Relaxed structures: P4/nmm LaOBr(001) on F-43m InP(100)

2 cells of LaOBr(001) on 2 of InP(100), with [1-10] along [001]; the film is strained by +0.4% and +0.4% in the plane and −0.4% along its normal. The learned potential PET-MAD placed the film on the substrate, for up to three pairs of terminations. DFT then relaxed up to 6 Å on each side of the interface, with the rest of the substrate held and the rest of the film rigid, and the same atoms of each slab alone.

The interface (12 Br, 16 In, 12 La, 12 O and 16 P atoms), relaxed in r2SCAN+rVV10:
68
Lattice="4.162 4.162 0 -4.162 4.162 0 0 0 57.6" pbc="T T F"
In -0.001 0.005 7.003
P 0.001 2.387 7.21
P 0.001 5.946 7.208
In -2.08 6.242 8.763
In 2.078 6.242 8.764
P -2.088 4.161 10.251
P 2.088 4.16 10.252
In 0 0 11.715
In 0 4.162 11.715
P 0 2.081 13.186
P 0 6.243 13.186
In -2.081 2.081 14.658
In 2.081 2.081 14.658
P -2.081 4.162 16.129
P 2.081 4.162 16.129
In 0 0 17.601
In 0 4.162 17.601
P 0 2.081 19.072
P 0 6.243 19.072
In -2.081 2.081 20.544
In 2.081 2.081 20.544
P -2.081 4.162 22.015
P 2.081 4.162 22.015
In 0 0 23.487
In 0 4.162 23.487
P 0.001 2.092 24.958
P 0.001 6.232 24.958
In -2.08 2.081 26.447
In -2.08 6.243 26.447
P -2.384 4.162 27.988
P 2.386 4.162 27.988
In 0.001 4.162 28.231
Br 0.002 2.11 30.439
Br 0.002 6.214 30.439
La -2.079 4.162 31.905
La 2.084 4.162 31.905
O -2.079 2.081 33.094
O -4.16 4.162 33.079
O 0.003 4.162 33.105
O -2.079 6.243 33.095
La 0.002 2.083 34.28
La 0.002 6.242 34.28
Br -2.078 4.162 35.764
Br 2.084 4.162 35.764
Br 0.003 2.08 37.779
Br 0.003 6.243 37.779
La -2.078 4.161 39.27
La 2.084 4.161 39.27
O -2.079 2.08 40.458
O -4.159 4.163 40.457
O 0.003 4.163 40.457
O -2.078 6.242 40.458
La 0.003 2.082 41.645
La 0.003 6.244 41.645
Br -2.078 4.162 43.136
Br 2.084 4.162 43.136
Br 0.003 2.08 45.151
Br 0.003 6.243 45.151
La -2.078 4.162 46.635
La 2.084 4.162 46.635
O -2.074 2.082 47.828
O -4.154 4.163 47.828
O 0.008 4.163 47.828
O -2.074 6.244 47.828
La 0.003 2.081 49.015
La 0.003 6.244 49.015
Br -2.08 4.164 50.598
Br 2.083 4.164 50.598

The strained slab of P4/nmm LaOBr(001) alone (12 Br, 12 La and 12 O atoms), relaxed in r2SCAN+rVV10:
36
Lattice="4.162 4.162 0 -4.162 4.162 0 0 0 33.6" pbc="T T F"
Br 0.003 2.083 6.67
Br 0.003 6.244 6.67
La -2.078 4.163 8.25
La 2.083 4.163 8.25
O -2.077 2.082 9.433
O -4.158 4.163 9.434
O 0.004 4.163 9.433
O -2.077 6.244 9.433
La 0.003 2.082 10.618
La 0.003 6.245 10.618
Br -2.078 4.163 12.108
Br 2.084 4.162 12.108
Br 0.004 2.08 14.123
Br 0.004 6.243 14.123
La -2.077 4.161 15.614
La 2.085 4.161 15.614
O -2.078 2.08 16.802
O -4.158 4.163 16.801
O 0.004 4.163 16.801
O -2.078 6.242 16.802
La 0.003 2.082 17.989
La 0.003 6.244 17.989
Br -2.078 4.163 19.48
Br 2.084 4.162 19.48
Br 0.004 2.08 21.495
Br 0.004 6.243 21.495
La -2.077 4.163 22.979
La 2.085 4.163 22.979
O -2.073 2.082 24.172
O -4.153 4.163 24.171
O 0.009 4.163 24.171
O -2.073 6.244 24.172
La 0.004 2.082 25.358
La 0.004 6.244 25.358
Br -2.079 4.164 26.942
Br 2.083 4.164 26.942

The interface (12 Br, 16 In, 12 La, 12 O and 16 P atoms), relaxed in r2SCAN+rVV10:
68
Lattice="4.162 4.162 0 -4.162 4.162 0 0 0 60.48" pbc="T T F"
P 0.004 6.188 7.2
In -1.606 6.25 9.022
In 1.603 6.253 9.032
P -2.086 4.17 10.434
P 2.081 4.167 10.43
In -0.003 0.025 11.929
In -0.002 4.137 11.925
P 0 2.081 13.393
P 0 6.243 13.393
In -2.081 2.081 14.865
In 2.081 2.081 14.865
P -2.081 4.162 16.336
P 2.081 4.162 16.336
In 0 0 17.808
In 0 4.162 17.808
P 0 2.081 19.279
P 0 6.243 19.279
In -2.081 2.081 20.751
In 2.081 2.081 20.751
P -2.081 4.162 22.222
P 2.081 4.162 22.222
In 0 0 23.694
In 0 4.162 23.694
P 0 2.081 25.165
P 0 6.243 25.165
In -2.074 6.242 26.602
In 2.067 6.242 26.683
P 2.2 4.107 28.125
P -1.963 4.215 28.125
In 0.161 0.41 29.572
In 0.161 3.749 29.572
P -0.849 2.08 31.048
Br 1.745 4.113 33.033
Br -2.416 4.214 33.033
La -0.326 2.083 34.531
La -0.326 6.245 34.606
O 1.758 6.245 35.744
O 1.758 2.083 35.758
O -0.323 4.164 35.752
O 3.839 4.163 35.751
La -2.404 4.164 36.94
La 1.758 4.164 36.94
Br -0.322 2.083 38.422
Br -0.322 6.245 38.422
Br -2.402 4.163 40.436
Br 1.76 4.163 40.436
La -0.321 2.082 41.927
La -0.321 6.244 41.927
O 1.76 2.083 43.114
O -0.322 4.162 43.115
O 3.84 4.162 43.115
O 1.76 6.245 43.114
La -2.403 4.164 44.302
La 1.76 4.164 44.302
Br -0.322 2.083 45.793
Br -0.322 6.245 45.793
Br -2.402 4.163 47.808
Br 1.76 4.163 47.808
La -0.321 2.083 49.293
La -0.321 6.245 49.293
O 1.765 2.083 50.485
O -0.317 4.165 50.485
O 3.845 4.165 50.485
O 1.765 6.246 50.485
La -2.402 4.164 51.672
La 1.76 4.164 51.672
Br -0.323 2.085 53.255
Br -0.323 6.247 53.255
